Relaxed structures from a DFT study of the reaction SiH2Cl2(g) → SiHCl2* + H* (dissociative adsorption; SiHCl2 goes to the Sn atom and H to the Ge atom) at neighbouring atoms of two dimers in one row (bare Ge and bare Sn) on clean Ge(001)-2×1

They can include metastable forms and reference structures, such as a clean host or a free molecule. Learned potentials proposed many of the starting structures, and made any amorphous part.

A slab (Cl2Ge111H34SiSn), relaxed in r2SCAN+rVV10 with the first 64 atoms held:
149
Lattice="16.001 0 0 0 16.001 0 0 0 27.5" pbc="T T F"
H 2 0.829 6
H 6 0.829 6
H 10.001 0.829 6
H 14.001 0.829 6
H 2 3.171 6
H 6 3.171 6
H 10.001 3.171 6
H 14.001 3.171 6
H 2 4.829 6
H 6 4.829 6
H 10.001 4.829 6
H 14.001 4.829 6
H 2 7.171 6
H 6 7.171 6
H 10.001 7.171 6
H 14.001 7.171 6
H 2 8.83 6
H 6 8.83 6
H 10.001 8.83 6
H 14.001 8.83 6
H 2 11.172 6
H 6 11.172 6
H 10.001 11.172 6
H 14.001 11.172 6
H 2 12.83 6
H 6 12.83 6
H 10.001 12.83 6
H 14.001 12.83 6
H 2 15.172 6
H 6 15.172 6
H 10.001 15.172 6
H 14.001 15.172 6
Ge 2 2 7
Ge 6 2 7
Ge 10.001 2 7
Ge 14.001 2 7
Ge 2 6 7
Ge 6 6 7
Ge 10.001 6 7
Ge 14.001 6 7
Ge 2 10.001 7
Ge 6 10.001 7
Ge 10.001 10.001 7
Ge 14.001 10.001 7
Ge 2 14.001 7
Ge 6 14.001 7
Ge 10.001 14.001 7
Ge 14.001 14.001 7
Ge 0 2 8.414
Ge 4 2 8.414
Ge 8.001 2 8.414
Ge 12.001 2 8.414
Ge 0 6 8.414
Ge 4 6 8.414
Ge 8.001 6 8.414
Ge 12.001 6 8.414
Ge 0 10.001 8.414
Ge 4 10.001 8.414
Ge 8.001 10.001 8.414
Ge 12.001 10.001 8.414
Ge 0 14.001 8.414
Ge 4 14.001 8.414
Ge 8.001 14.001 8.414
Ge 12.001 14.001 8.414
Ge 4.063 0.002 9.82
Ge 7.992 -0.001 9.83
Ge 15.99 0.001 9.822
Ge 4.011 4.001 9.825
Ge 7.932 4.001 9.825
Ge 12.01 3.998 9.822
Ge 15.936 4 9.822
Ge 4.062 7.998 9.82
Ge 7.99 8.002 9.828
Ge 12.058 8 9.825
Ge 15.99 7.999 9.821
Ge 4.018 12 9.826
Ge 7.938 12.001 9.826
Ge 12.016 12.003 9.819
Ge 15.939 12.002 9.82
Ge 12.059 15.999 9.827
Ge 2.033 0.002 11.143
Ge 1.965 4.002 11.145
Ge 9.965 3.998 11.143
Ge 2.033 8 11.143
Ge 1.969 12.002 11.14
Ge 9.976 12.001 11.14
Ge 10.033 8.009 11.16
Ge 10.034 15.985 11.165
Ge 6.027 0.007 11.323
Ge 14.033 0.003 11.322
Ge 5.964 4.005 11.334
Ge 13.966 3.997 11.323
Ge 6.025 7.994 11.323
Ge 14.032 7.996 11.318
Ge 5.973 12 11.338
Ge 13.972 12.005 11.319
Ge 2 2.001 12.534
Ge 9.999 1.998 12.54
Ge 1.999 6.002 12.538
Ge 9.99 5.995 12.535
Ge 1.995 10.002 12.529
Ge 10 10.023 12.543
Ge 2 14.001 12.529
Ge 9.995 13.974 12.559
Ge 5.997 2.005 12.79
Ge 14.001 2 12.785
Ge 5.995 6.003 12.801
Ge 13.991 5.996 12.777
Ge 5.993 9.984 12.784
Ge 13.999 10 12.765
Ge 5.995 14.015 12.785
Ge 14.006 14.006 12.778
Ge 3.911 1.879 14.13
Ge 11.919 1.873 14.128
Ge 0.084 2.129 14.126
Ge 8.079 2.156 14.135
Ge 8.089 5.845 14.131
Ge 0.07 5.861 14.117
Ge 3.907 6.139 14.143
Ge 11.911 6.129 14.12
Ge 3.904 9.874 14.124
Ge 11.932 9.871 14.116
Ge 0.071 10.139 14.11
Ge 8.083 10.086 14.104
Ge 0.087 13.873 14.12
Ge 8.065 13.919 14.137
Ge 3.912 14.14 14.125
Ge 11.933 14.126 14.128
Ge 0.984 0.001 14.912
Ge 8.989 0.037 14.891
Ge 3.009 4.008 14.921
Ge 11.018 4.001 14.912
Ge 0.942 8.001 14.887
Ge 8.989 7.97 14.934
Ge 3.013 12.008 14.907
Ge 11.114 11.996 14.972
Ge 3.374 0.006 15.742
Ge 11.374 0.001 15.731
Ge 0.614 4.001 15.74
Ge 3.313 8.013 15.732
Ge 11.406 8 15.744
Ge 0.618 12 15.732
Ge 8.634 4.002 15.753
Sn 8.564 11.984 15.987
H 6.046 8.941 16.415
H 8.283 8.094 16.959
Si 6.847 8.204 17.405
Cl 6.157 6.303 17.611
Cl 6.837 9.18 19.185

A slab (Cl2Ge111H34SiSn), relaxed in r2SCAN+rVV10 with the first 64 atoms held:
149
Lattice="16.001 0 0 0 16.001 0 0 0 27.5" pbc="T T F"
H 2 0.829 6
H 6 0.829 6
H 10.001 0.829 6
H 14.001 0.829 6
H 2 3.171 6
H 6 3.171 6
H 10.001 3.171 6
H 14.001 3.171 6
H 2 4.829 6
H 6 4.829 6
H 10.001 4.829 6
H 14.001 4.829 6
H 2 7.171 6
H 6 7.171 6
H 10.001 7.171 6
H 14.001 7.171 6
H 2 8.83 6
H 6 8.83 6
H 10.001 8.83 6
H 14.001 8.83 6
H 2 11.172 6
H 6 11.172 6
H 10.001 11.172 6
H 14.001 11.172 6
H 2 12.83 6
H 6 12.83 6
H 10.001 12.83 6
H 14.001 12.83 6
H 2 15.172 6
H 6 15.172 6
H 10.001 15.172 6
H 14.001 15.172 6
Ge 2 2 7
Ge 6 2 7
Ge 10.001 2 7
Ge 14.001 2 7
Ge 2 6 7
Ge 6 6 7
Ge 10.001 6 7
Ge 14.001 6 7
Ge 2 10.001 7
Ge 6 10.001 7
Ge 10.001 10.001 7
Ge 14.001 10.001 7
Ge 2 14.001 7
Ge 6 14.001 7
Ge 10.001 14.001 7
Ge 14.001 14.001 7
Ge 0 2 8.414
Ge 4 2 8.414
Ge 8.001 2 8.414
Ge 12.001 2 8.414
Ge 0 6 8.414
Ge 4 6 8.414
Ge 8.001 6 8.414
Ge 12.001 6 8.414
Ge 0 10.001 8.414
Ge 4 10.001 8.414
Ge 8.001 10.001 8.414
Ge 12.001 10.001 8.414
Ge 0 14.001 8.414
Ge 4 14.001 8.414
Ge 8.001 14.001 8.414
Ge 12.001 14.001 8.414
Ge 4.063 0.002 9.82
Ge 7.993 -0.001 9.83
Ge 15.991 0.001 9.822
Ge 4.011 4.001 9.825
Ge 7.93 4.002 9.825
Ge 12.01 3.999 9.821
Ge 15.937 4 9.822
Ge 4.06 7.997 9.821
Ge 7.99 8.002 9.829
Ge 12.058 8 9.825
Ge 15.99 7.999 9.821
Ge 4.019 12 9.827
Ge 7.937 12.001 9.827
Ge 12.014 12.003 9.819
Ge 15.94 12.002 9.82
Ge 12.06 15.999 9.827
Ge 2.035 0.002 11.144
Ge 1.965 4.002 11.146
Ge 9.965 4 11.139
Ge 2.032 7.998 11.144
Ge 1.969 12 11.141
Ge 9.974 12.006 11.141
Ge 10.033 8.015 11.159
Ge 10.035 15.989 11.165
Ge 6.028 0.007 11.323
Ge 14.034 0.002 11.321
Ge 5.964 4.005 11.335
Ge 13.966 3.995 11.32
Ge 6.024 7.994 11.323
Ge 14.032 7.996 11.317
Ge 5.973 11.998 11.341
Ge 13.971 12.005 11.317
Ge 2.001 2.001 12.535
Ge 10.002 2.003 12.539
Ge 1.999 6.001 12.539
Ge 9.996 5.999 12.531
Ge 1.994 10 12.53
Ge 10 10.029 12.545
Ge 2 14.001 12.53
Ge 9.995 13.979 12.561
Ge 5.998 2.004 12.791
Ge 14.003 1.999 12.783
Ge 5.994 6.004 12.804
Ge 13.993 5.993 12.773
Ge 5.993 9.981 12.787
Ge 13.999 10.001 12.762
Ge 5.997 14.014 12.785
Ge 14.007 14.005 12.777
Ge 3.912 1.878 14.131
Ge 11.922 1.873 14.128
Ge 0.084 2.127 14.125
Ge 8.083 2.149 14.132
Ge 8.092 5.835 14.129
Ge 0.066 5.855 14.115
Ge 3.904 6.139 14.146
Ge 11.916 6.124 14.116
Ge 3.901 9.873 14.128
Ge 11.935 9.872 14.115
Ge 0.068 10.139 14.108
Ge 8.085 10.073 14.112
Ge 0.086 13.871 14.121
Ge 8.065 13.912 14.141
Ge 3.914 14.14 14.125
Ge 11.935 14.124 14.126
Ge 0.984 -0.001 14.911
Ge 8.991 0.029 14.889
Ge 3.008 4.006 14.924
Ge 11.023 3.998 14.914
Ge 0.924 7.997 14.884
Ge 9.016 7.955 14.91
Ge 3.014 12.01 14.907
Ge 11.117 11.995 14.976
Ge 3.373 0.005 15.742
Ge 11.375 -0.001 15.73
Ge 0.611 3.997 15.741
Ge 3.291 8.013 15.733
Ge 11.414 7.995 15.734
Ge 0.62 12 15.733
Ge 8.637 3.993 15.755
H 6.021 8.325 15.858
Sn 8.566 11.979 15.996
H 8.134 7.998 17.033
Si 6.639 7.987 17.148
Cl 6.087 6.114 17.719
Cl 6.124 9.37 18.546

A slab (Cl2Ge111H34SiSn), relaxed in r2SCAN+rVV10 with the first 64 atoms held:
149
Lattice="16.001 0 0 0 16.001 0 0 0 27.5" pbc="T T F"
H 2 0.829 6
H 6 0.829 6
H 10.001 0.829 6
H 14.001 0.829 6
H 2 3.171 6
H 6 3.171 6
H 10.001 3.171 6
H 14.001 3.171 6
H 2 4.829 6
H 6 4.829 6
H 10.001 4.829 6
H 14.001 4.829 6
H 2 7.171 6
H 6 7.171 6
H 10.001 7.171 6
H 14.001 7.171 6
H 2 8.83 6
H 6 8.83 6
H 10.001 8.83 6
H 14.001 8.83 6
H 2 11.172 6
H 6 11.172 6
H 10.001 11.172 6
H 14.001 11.172 6
H 2 12.83 6
H 6 12.83 6
H 10.001 12.83 6
H 14.001 12.83 6
H 2 15.172 6
H 6 15.172 6
H 10.001 15.172 6
H 14.001 15.172 6
Ge 2 2 7
Ge 6 2 7
Ge 10.001 2 7
Ge 14.001 2 7
Ge 2 6 7
Ge 6 6 7
Ge 10.001 6 7
Ge 14.001 6 7
Ge 2 10.001 7
Ge 6 10.001 7
Ge 10.001 10.001 7
Ge 14.001 10.001 7
Ge 2 14.001 7
Ge 6 14.001 7
Ge 10.001 14.001 7
Ge 14.001 14.001 7
Ge 0 2 8.414
Ge 4 2 8.414
Ge 8.001 2 8.414
Ge 12.001 2 8.414
Ge 0 6 8.414
Ge 4 6 8.414
Ge 8.001 6 8.414
Ge 12.001 6 8.414
Ge 0 10.001 8.414
Ge 4 10.001 8.414
Ge 8.001 10.001 8.414
Ge 12.001 10.001 8.414
Ge 0 14.001 8.414
Ge 4 14.001 8.414
Ge 8.001 14.001 8.414
Ge 12.001 14.001 8.414
Ge 4.064 0.003 9.82
Ge 7.993 -0.001 9.829
Ge 12.061 -0.001 9.826
Ge 15.992 0.002 9.821
Ge 4.01 4 9.823
Ge 7.932 4.001 9.824
Ge 12.012 3.998 9.821
Ge 15.936 4 9.821
Ge 4.062 7.999 9.821
Ge 7.991 8.002 9.829
Ge 12.057 8.002 9.827
Ge 15.991 8 9.821
Ge 4.018 12 9.827
Ge 7.937 12 9.827
Ge 12.012 12 9.823
Ge 15.939 12.001 9.82
Ge 2.035 0.002 11.143
Ge 1.965 4.001 11.142
Ge 9.966 3.993 11.139
Ge 2.033 8.001 11.145
Ge 1.968 12.001 11.141
Ge 9.97 11.993 11.148
Ge 10.031 8.011 11.164
Ge 10.036 15.983 11.161
Ge 6.028 0.008 11.323
Ge 14.036 0.004 11.32
Ge 5.964 4.005 11.33
Ge 13.968 3.998 11.323
Ge 6.026 7.997 11.325
Ge 14.033 7.998 11.318
Ge 5.972 12 11.339
Ge 13.971 12.004 11.32
Ge 2.001 2.001 12.533
Ge 10 1.995 12.539
Ge 1.996 5.999 12.533
Ge 9.994 5.991 12.528
Ge 1.996 10.003 12.533
Ge 2.003 14.001 12.53
Ge 9.987 10.017 12.567
Ge 10.001 13.974 12.554
Ge 5.998 2.007 12.79
Ge 14.005 2 12.783
Ge 5.994 6.002 12.795
Ge 13.994 5.998 12.776
Ge 5.992 9.987 12.79
Ge 13.999 9.999 12.767
Ge 5.997 14.016 12.783
Ge 14.011 14.007 12.775
Ge 3.912 1.878 14.13
Ge 11.922 1.874 14.125
Ge 0.086 2.13 14.126
Ge 8.08 2.162 14.137
Ge 0.072 5.864 14.117
Ge 8.089 5.85 14.117
Ge 3.905 6.137 14.134
Ge 11.914 6.133 14.116
Ge 3.907 9.871 14.13
Ge 11.933 9.874 14.123
Ge 0.072 10.138 14.114
Ge 8.062 10.094 14.147
Ge 0.089 13.872 14.121
Ge 8.073 13.93 14.127
Ge 3.915 14.137 14.126
Ge 11.939 14.13 14.122
Ge 0.986 0.001 14.911
Ge 8.994 0.045 14.887
Ge 3.01 4.007 14.917
Ge 11.026 4.003 14.904
Ge 0.951 8.002 14.885
Ge 8.976 7.971 14.923
Ge 3.017 12.005 14.91
Ge 11.119 12.004 14.966
Ge 3.375 0.004 15.74
Ge 11.378 0.003 15.729
Ge 0.616 4.003 15.739
Ge 8.643 4.013 15.744
Ge 3.325 8.006 15.732
Ge 11.391 7.999 15.738
Ge 0.622 12.001 15.733
Sn 8.579 12.02 15.999
H 8.265 7.815 17.014
Cl 5.995 6.144 17.544
Cl 6.091 9.488 17.829
Si 7.142 7.757 18.004
H 7.652 7.624 19.378

A slab (Cl2Ge111H36SiSn), relaxed in r2SCAN+rVV10 with the first 64 atoms held:
151
Lattice="16.001 0 0 0 16.001 0 0 0 27.5" pbc="T T F"
H 2 0.829 6
H 6 0.829 6
H 10.001 0.829 6
H 14.001 0.829 6
H 2 3.171 6
H 6 3.171 6
H 10.001 3.171 6
H 14.001 3.171 6
H 2 4.829 6
H 6 4.829 6
H 10.001 4.829 6
H 14.001 4.829 6
H 2 7.171 6
H 6 7.171 6
H 10.001 7.171 6
H 14.001 7.171 6
H 2 8.83 6
H 6 8.83 6
H 10.001 8.83 6
H 14.001 8.83 6
H 2 11.172 6
H 6 11.172 6
H 10.001 11.172 6
H 14.001 11.172 6
H 2 12.83 6
H 6 12.83 6
H 10.001 12.83 6
H 14.001 12.83 6
H 2 15.172 6
H 6 15.172 6
H 10.001 15.172 6
H 14.001 15.172 6
Ge 2 2 7
Ge 6 2 7
Ge 10.001 2 7
Ge 14.001 2 7
Ge 2 6 7
Ge 6 6 7
Ge 10.001 6 7
Ge 14.001 6 7
Ge 2 10.001 7
Ge 6 10.001 7
Ge 10.001 10.001 7
Ge 14.001 10.001 7
Ge 2 14.001 7
Ge 6 14.001 7
Ge 10.001 14.001 7
Ge 14.001 14.001 7
Ge 0 2 8.414
Ge 4 2 8.414
Ge 8.001 2 8.414
Ge 12.001 2 8.414
Ge 0 6 8.414
Ge 4 6 8.414
Ge 8.001 6 8.414
Ge 12.001 6 8.414
Ge 0 10.001 8.414
Ge 4 10.001 8.414
Ge 8.001 10.001 8.414
Ge 12.001 10.001 8.414
Ge 0 14.001 8.414
Ge 4 14.001 8.414
Ge 8.001 14.001 8.414
Ge 12.001 14.001 8.414
Ge 4.054 0.004 9.817
Ge 7.991 0.004 9.825
Ge 12.058 0.002 9.826
Ge 15.984 0.001 9.826
Ge 4.016 4.001 9.826
Ge 7.94 3.999 9.825
Ge 12.015 3.995 9.822
Ge 15.942 4 9.821
Ge 4.057 7.998 9.821
Ge 7.984 8 9.822
Ge 12.048 8 9.823
Ge 15.985 7.999 9.824
Ge 4.017 12 9.828
Ge 7.955 12.001 9.824
Ge 12.02 12.001 9.823
Ge 15.94 12.002 9.824
Ge 2.029 -0.002 11.145
Ge 1.97 4 11.145
Ge 9.974 3.998 11.144
Ge 2.028 7.997 11.145
Ge 1.969 11.998 11.146
Ge 10.02 8.007 11.151
Ge 9.985 11.992 11.15
Ge 10.03 15.989 11.158
Ge 6.021 0.018 11.309
Ge 5.973 4.011 11.333
Ge 13.973 3.995 11.323
Ge 6.022 7.99 11.32
Ge 14.02 8.003 11.32
Ge 5.986 11.997 11.324
Ge 13.975 12.006 11.332
Ge 14.027 15.998 11.332
Ge 2 1.999 12.533
Ge 10.002 1.999 12.549
Ge 2 5.998 12.537
Ge 9.965 5.994 12.511
Ge 1.997 9.996 12.534
Ge 9.999 10.003 12.528
Ge 2.001 13.999 12.535
Ge 10.043 13.989 12.529
Ge 5.991 2.008 12.788
Ge 14.008 2.001 12.791
Ge 6.015 6.002 12.806
Ge 14.014 5.999 12.774
Ge 5.984 9.991 12.774
Ge 14.008 9.995 12.784
Ge 5.969 14.021 12.753
Ge 13.994 14.007 12.802
Ge 8.073 14.077 14.037
Ge 3.909 1.878 14.131
Ge 11.928 1.86 14.148
Ge 0.091 2.127 14.132
Ge 8.066 2.192 14.144
Ge 0.087 5.871 14.134
Ge 8.122 5.901 14.114
Ge 11.902 6.022 14.067
Ge 3.918 6.139 14.13
Ge 3.908 9.87 14.122
Ge 8.09 9.945 14.055
Ge 11.895 9.995 14.075
Ge 0.087 10.131 14.133
Ge 0.088 13.869 14.129
Ge 3.91 14.139 14.13
Ge 11.898 14.101 14.124
Ge 9.041 0.117 14.919
Ge 3.013 4.011 14.916
Ge 10.956 3.951 14.942
Ge 0.988 8.002 14.92
Ge 3.03 12.002 14.924
Ge 0.991 15.997 14.916
Ge 8.705 7.947 15.312
Ge 11.201 8.003 15.338
Ge 11.444 12.031 15.36
Sn 8.778 12.021 15.506
Ge 3.382 0.006 15.75
Ge 0.621 3.998 15.746
Ge 8.572 4.047 15.748
Ge 3.383 8.008 15.747
Ge 0.63 12.003 15.75
Ge 11.419 15.981 15.742
H 8.193 7.987 16.761
H 11.76 7.974 16.771
H 12.071 11.993 16.764
Cl 5.633 11.242 17.402
Si 7.559 11.902 17.767
H 7.426 13.163 18.531
Cl 8.49 10.541 18.992

A slab (Cl2Ge111H34SiSn), relaxed in r2SCAN+rVV10 with the first 64 atoms held:
149
Lattice="16.001 0 0 0 16.001 0 0 0 27.5" pbc="T T F"
H 2 0.829 6
H 6 0.829 6
H 10.001 0.829 6
H 14.001 0.829 6
H 2 3.171 6
H 6 3.171 6
H 10.001 3.171 6
H 14.001 3.171 6
H 2 4.829 6
H 6 4.829 6
H 10.001 4.829 6
H 14.001 4.829 6
H 2 7.171 6
H 6 7.171 6
H 10.001 7.171 6
H 14.001 7.171 6
H 2 8.83 6
H 6 8.83 6
H 10.001 8.83 6
H 14.001 8.83 6
H 2 11.172 6
H 6 11.172 6
H 10.001 11.172 6
H 14.001 11.172 6
H 2 12.83 6
H 6 12.83 6
H 10.001 12.83 6
H 14.001 12.83 6
H 2 15.172 6
H 6 15.172 6
H 10.001 15.172 6
H 14.001 15.172 6
Ge 2 2 7
Ge 6 2 7
Ge 10.001 2 7
Ge 14.001 2 7
Ge 2 6 7
Ge 6 6 7
Ge 10.001 6 7
Ge 14.001 6 7
Ge 2 10.001 7
Ge 6 10.001 7
Ge 10.001 10.001 7
Ge 14.001 10.001 7
Ge 2 14.001 7
Ge 6 14.001 7
Ge 10.001 14.001 7
Ge 14.001 14.001 7
Ge 0 2 8.414
Ge 4 2 8.414
Ge 8.001 2 8.414
Ge 12.001 2 8.414
Ge 0 6 8.414
Ge 4 6 8.414
Ge 8.001 6 8.414
Ge 12.001 6 8.414
Ge 0 10.001 8.414
Ge 4 10.001 8.414
Ge 8.001 10.001 8.414
Ge 12.001 10.001 8.414
Ge 0 14.001 8.414
Ge 4 14.001 8.414
Ge 8.001 14.001 8.414
Ge 12.001 14.001 8.414
Ge 4.053 0.004 9.816
Ge 7.99 0.002 9.824
Ge 12.058 0.001 9.826
Ge 15.985 0.001 9.824
Ge 4.015 4 9.825
Ge 7.939 4 9.824
Ge 12.015 3.996 9.822
Ge 15.943 3.999 9.82
Ge 4.057 7.998 9.82
Ge 7.984 8.001 9.826
Ge 12.048 8.001 9.826
Ge 15.986 7.999 9.822
Ge 4.017 12.001 9.827
Ge 7.956 11.999 9.83
Ge 12.02 12 9.826
Ge 15.941 12.002 9.822
Ge 2.029 -0.001 11.145
Ge 1.97 4 11.144
Ge 9.974 3.994 11.143
Ge 2.027 7.998 11.144
Ge 1.97 12 11.145
Ge 10.023 8.001 11.161
Ge 9.99 11.985 11.164
Ge 10.029 15.986 11.157
Ge 6.019 0.02 11.308
Ge 14.028 0.001 11.329
Ge 5.97 4.011 11.331
Ge 13.975 3.994 11.319
Ge 6.019 7.99 11.322
Ge 14.023 8.002 11.318
Ge 5.983 11.999 11.325
Ge 13.978 12.01 11.33
Ge 1.999 2 12.533
Ge 10 1.992 12.544
Ge 2 5.998 12.535
Ge 9.956 5.989 12.52
Ge 1.996 9.997 12.531
Ge 2.001 14 12.535
Ge 10.033 13.983 12.537
Ge 9.971 9.992 12.555
Ge 5.992 2.009 12.787
Ge 14.006 2.003 12.789
Ge 6.01 6 12.804
Ge 14.019 5.998 12.769
Ge 5.973 9.993 12.774
Ge 14.014 9.996 12.779
Ge 5.967 14.024 12.753
Ge 13.997 14.012 12.798
Ge 8.062 14.078 14.046
Ge 3.91 1.879 14.129
Ge 11.921 1.875 14.136
Ge 0.089 2.13 14.13
Ge 8.068 2.195 14.14
Ge 0.088 5.87 14.132
Ge 8.11 5.893 14.118
Ge 11.914 6.038 14.069
Ge 3.915 6.14 14.129
Ge 3.901 9.873 14.121
Ge 8.058 9.944 14.081
Ge 11.917 10.009 14.086
Ge 0.089 10.134 14.129
Ge 0.087 13.871 14.127
Ge 3.909 14.139 14.131
Ge 11.908 14.119 14.125
Ge 0.99 -0.001 14.914
Ge 9.039 0.119 14.914
Ge 3.012 4.011 14.915
Ge 10.965 3.97 14.936
Ge 0.986 8.003 14.914
Ge 3.025 12.005 14.923
Ge 8.69 7.94 15.311
Ge 11.211 8.013 15.35
Ge 11.478 12.045 15.388
Sn 8.79 12.023 15.508
Ge 3.381 0.008 15.746
Ge 0.621 3.999 15.746
Ge 8.58 4.045 15.75
Ge 3.377 8.01 15.745
Ge 11.418 15.999 15.733
Ge 0.623 12.005 15.75
H 8.179 7.971 16.761
Cl 5.611 11.293 17.373
Si 7.543 11.933 17.757
H 7.415 13.202 18.509
Cl 8.435 10.57 19.008
